Relaxed structures from a DFT study of atomic C adsorbed on Al/Sc-terminated Al3Sc(111) precovered with 13.8 Al per nm²

They can include metastable forms and reference structures, such as a clean host or a free molecule. Learned potentials proposed many of the starting structures, and made any amorphous part.

A slab (Al64CSc16), relaxed in rev-vdW-DF2 with the first 32 atoms held:
81
Lattice="11.5808 0 0 -5.7904 10.0292 0 0 0 22.5" pbc="T T F"
Sc 0 0 6
Al 2.895 0 6
Sc 5.79 0 6
Al 8.686 0 6
Al -1.448 2.507 6
Al 1.448 2.507 6
Al 4.343 2.507 6
Al 7.238 2.507 6
Sc -2.895 5.015 6
Al 0 5.015 6
Sc 2.895 5.015 6
Al 5.79 5.015 6
Al -4.343 7.522 6
Al -1.448 7.522 6
Al 1.448 7.522 6
Al 4.343 7.522 6
Al 1.448 0.836 8.364
Al 4.343 0.836 8.364
Al 7.238 0.836 8.364
Al 10.133 0.836 8.364
Sc 0 3.343 8.364
Al 2.895 3.343 8.364
Sc 5.79 3.343 8.364
Al 8.686 3.343 8.364
Al -1.448 5.85 8.364
Al 1.448 5.85 8.364
Al 4.343 5.85 8.364
Al 7.238 5.85 8.364
Sc -2.895 8.358 8.364
Al 0 8.358 8.364
Sc 2.895 8.358 8.364
Al 5.79 8.358 8.364
Al -0.01 1.692 10.731
Sc 2.89 1.675 10.732
Al 5.795 1.695 10.739
Sc 8.684 1.668 10.745
Al 1.425 4.177 10.731
Al 4.355 4.181 10.727
Sc 0.002 6.689 10.745
Al 2.89 6.702 10.735
Sc 5.778 6.693 10.74
Al -4.338 9.182 10.727
Al -1.466 9.178 10.739
Al 1.448 9.193 10.735
Al 4.326 9.189 10.735
Al -1.464 4.189 10.774
Al 7.236 4.183 10.785
Al -2.9 6.685 10.785
Sc 5.774 0.009 13.043
Sc 11.574 0.008 13.025
Sc 2.885 5.016 13.025
Al 2.886 0.003 13.134
Al 1.445 2.509 13.147
Al 4.336 2.513 13.134
Al 7.236 2.504 13.198
Al 10.125 2.497 13.192
Al 0.004 5.027 13.192
Al 5.768 5.029 13.179
Al -1.445 7.525 13.198
Al 1.452 7.532 13.203
Al 4.319 7.535 13.191
Al 7.214 7.534 13.179
Al 2.889 10.02 13.203
Sc 8.67 5.024 13.291
Al 7.233 0.808 15.537
Al 10.139 0.817 15.546
Al 1.487 0.864 15.476
Al 4.3 0.86 15.482
Al 2.89 3.294 15.475
Al 5.717 3.256 15.542
Al 1.467 5.854 15.546
Al 4.295 5.875 15.529
Al 0.021 8.376 15.537
Al 5.745 8.387 15.529
Al -2.856 8.465 15.542
Al 8.654 3.099 15.618
Al 0.117 3.276 15.569
Al -1.252 6 15.618
Al 7.012 5.981 15.632
C 8.677 5.02 15.73
Al 2.913 8.347 15.784

A slab (Al64CSc16), relaxed in rev-vdW-DF2 with the first 32 atoms held:
81
Lattice="11.5808 0 0 -5.7904 10.0292 0 0 0 22.5" pbc="T T F"
Sc 0 0 6
Al 2.895 0 6
Sc 5.79 0 6
Al 8.686 0 6
Al -1.448 2.507 6
Al 1.448 2.507 6
Al 4.343 2.507 6
Al 7.238 2.507 6
Sc -2.895 5.015 6
Al 0 5.015 6
Sc 2.895 5.015 6
Al 5.79 5.015 6
Al -4.343 7.522 6
Al -1.448 7.522 6
Al 1.448 7.522 6
Al 4.343 7.522 6
Al 1.448 0.836 8.364
Al 4.343 0.836 8.364
Al 7.238 0.836 8.364
Al 10.133 0.836 8.364
Sc 0 3.343 8.364
Al 2.895 3.343 8.364
Sc 5.79 3.343 8.364
Al 8.686 3.343 8.364
Al -1.448 5.85 8.364
Al 1.448 5.85 8.364
Al 4.343 5.85 8.364
Al 7.238 5.85 8.364
Sc -2.895 8.358 8.364
Al 0 8.358 8.364
Sc 2.895 8.358 8.364
Al 5.79 8.358 8.364
Al 0.002 1.692 10.736
Al -1.447 4.167 10.727
Al 1.436 4.173 10.732
Al 4.346 4.184 10.741
Al 7.225 4.175 10.745
Al -2.909 6.704 10.74
Sc -0.019 6.678 10.737
Al 2.88 6.701 10.731
Al -4.333 9.198 10.73
Al -1.463 9.193 10.735
Al 1.441 9.185 10.726
Al 4.325 9.186 10.724
Sc 2.9 1.681 10.758
Al 5.796 1.689 10.75
Sc 8.689 1.661 10.771
Sc 5.777 6.698 10.771
Sc 5.782 0.013 13.042
Sc -2.894 5.019 13.045
Sc 2.886 5.023 13.051
Al 1.414 7.512 13.131
Sc 5.762 10.012 13.055
Al 2.888 0.012 13.191
Al -1.434 2.526 13.177
Al 1.434 2.512 13.208
Al 4.348 2.524 13.211
Al 7.238 2.507 13.226
Al -0.002 5.001 13.164
Al 5.788 5.027 13.229
Al -4.322 7.521 13.172
Al -1.463 7.536 13.174
Al 4.315 7.495 13.19
Al 2.851 10.026 13.192
C 4.17 9.084 14.533
Al 4.306 0.853 15.547
Al 10.153 0.906 15.515
Al 2.858 3.311 15.527
Al 8.728 3.313 15.532
Al 1.42 5.84 15.487
Al -1.385 5.896 15.512
Al 5.873 8.349 15.53
Al 0.002 8.361 15.482
Al 1.46 0.867 15.573
Al 7.228 0.88 15.617
Al 7.279 5.887 15.571
Al 5.835 3.342 15.721
Al 0.026 3.359 15.655
Al 4.355 5.805 15.69
Al -2.811 8.354 15.698
Al 2.802 8.276 15.784

A slab (Al64CSc16), relaxed in rev-vdW-DF2 with the first 32 atoms held:
81
Lattice="11.5808 0 0 -5.7904 10.0292 0 0 0 22.5" pbc="T T F"
Sc 0 0 6
Al 2.895 0 6
Sc 5.79 0 6
Al 8.686 0 6
Al -1.448 2.507 6
Al 1.448 2.507 6
Al 4.343 2.507 6
Al 7.238 2.507 6
Sc -2.895 5.015 6
Al 0 5.015 6
Sc 2.895 5.015 6
Al 5.79 5.015 6
Al -4.343 7.522 6
Al -1.448 7.522 6
Al 1.448 7.522 6
Al 4.343 7.522 6
Al 1.448 0.836 8.364
Al 4.343 0.836 8.364
Al 7.238 0.836 8.364
Al 10.133 0.836 8.364
Sc 0 3.343 8.364
Al 2.895 3.343 8.364
Sc 5.79 3.343 8.364
Al 8.686 3.343 8.364
Al -1.448 5.85 8.364
Al 1.448 5.85 8.364
Al 4.343 5.85 8.364
Al 7.238 5.85 8.364
Sc -2.895 8.358 8.364
Al 0 8.358 8.364
Sc 2.895 8.358 8.364
Al 5.79 8.358 8.364
Al -0.005 1.699 10.732
Sc 2.889 1.671 10.738
Al 5.786 1.687 10.715
Sc 8.681 1.673 10.739
Al -1.459 4.183 10.733
Al 1.437 4.178 10.747
Al 4.343 4.186 10.721
Al 7.216 4.176 10.73
Al 2.887 6.706 10.746
Al -4.349 9.196 10.739
Al -1.466 9.173 10.734
Al 1.454 9.18 10.727
Al 4.331 9.192 10.742
Al -2.895 6.704 10.751
Sc -0.003 6.671 10.813
Sc 5.785 6.689 10.751
Sc 5.78 0.015 13.001
Sc -0.004 0.065 13.04
Sc 2.919 5.035 13.049
Sc 8.636 5.028 13.045
Al 4.351 2.51 13.129
Al 7.213 2.507 13.143
Al -1.463 2.558 13.141
Al 2.888 0.013 13.184
Al 8.68 0.017 13.177
Al 1.446 2.559 13.165
Al 5.782 5.025 13.168
Al -1.488 7.538 13.219
Al 1.477 7.548 13.203
Al -4.357 7.564 13.188
Al 4.34 7.57 13.206
Al -0.005 5.003 13.523
Al 1.509 0.88 15.546
Al 4.33 0.864 15.504
Al 7.25 0.877 15.461
Al 10.064 0.865 15.522
Al 2.993 3.272 15.481
Al 8.573 3.267 15.456
Al 4.381 5.922 15.537
Al 5.759 8.428 15.534
Al -0.018 8.479 15.538
Al 5.803 3.343 15.641
C 0.001 5.032 15.645
Al 7.179 5.912 15.561
Al -1.662 6.056 15.6
Al 1.648 6.074 15.614
Al 2.936 8.444 15.735
Al -0.004 3.085 15.774
Al -2.908 8.468 15.784

A slab (Al64Sc16), relaxed in rev-vdW-DF2 with the first 32 atoms held:
80
Lattice="11.5808 0 0 -5.7904 10.0292 0 0 0 22.5" pbc="T T F"
Sc 0 0 6
Al 2.895 0 6
Sc 5.79 0 6
Al 8.686 0 6
Al -1.448 2.507 6
Al 1.448 2.507 6
Al 4.343 2.507 6
Al 7.238 2.507 6
Sc -2.895 5.015 6
Al 0 5.015 6
Sc 2.895 5.015 6
Al 5.79 5.015 6
Al -4.343 7.522 6
Al -1.448 7.522 6
Al 1.448 7.522 6
Al 4.343 7.522 6
Al 1.448 0.836 8.364
Al 4.343 0.836 8.364
Al 7.238 0.836 8.364
Al 10.133 0.836 8.364
Sc 0 3.343 8.364
Al 2.895 3.343 8.364
Sc 5.79 3.343 8.364
Al 8.686 3.343 8.364
Al -1.448 5.85 8.364
Al 1.448 5.85 8.364
Al 4.343 5.85 8.364
Al 7.238 5.85 8.364
Sc -2.895 8.358 8.364
Al 0 8.358 8.364
Sc 2.895 8.358 8.364
Al 5.79 8.358 8.364
Al -0.003 1.691 10.744
Sc 2.89 1.674 10.749
Al 5.787 1.691 10.743
Sc 8.68 1.674 10.748
Al -1.445 4.178 10.736
Al 1.429 4.171 10.744
Al 4.345 4.178 10.736
Al 7.219 4.171 10.744
Al -2.898 6.706 10.744
Sc -0.005 6.689 10.748
Al 2.892 6.706 10.743
Sc 5.785 6.689 10.748
Al -4.341 9.192 10.736
Al -1.466 9.186 10.743
Al 1.45 9.192 10.736
Al 4.324 9.186 10.743
Sc 5.779 0.006 13.056
Sc 11.569 0.006 13.056
Sc 2.884 5.021 13.056
Sc 8.675 5.021 13.057
Al 2.889 0.001 13.182
Al 8.679 0.001 13.182
Al 1.432 2.516 13.196
Al 4.339 2.512 13.182
Al 7.224 2.515 13.196
Al 10.128 2.511 13.182
Al -0.006 5.017 13.182
Al 5.784 5.016 13.182
Al -1.461 7.53 13.196
Al 1.443 7.526 13.182
Al 4.329 7.53 13.196
Al 7.233 7.526 13.182
Al 1.47 0.861 15.535
Al 7.263 0.859 15.533
Al 2.885 3.311 15.534
Al 8.674 3.308 15.534
Al -1.423 5.878 15.534
Al 4.367 5.875 15.534
Al -0.008 8.324 15.533
Al 5.78 8.324 15.534
Al 4.319 0.849 15.552
Al 10.107 0.85 15.552
Al 1.422 5.865 15.552
Al 7.213 5.864 15.551
Al 0.027 3.327 15.689
Al 5.821 3.327 15.69
Al -2.866 8.339 15.69
Al 2.925 8.34 15.693
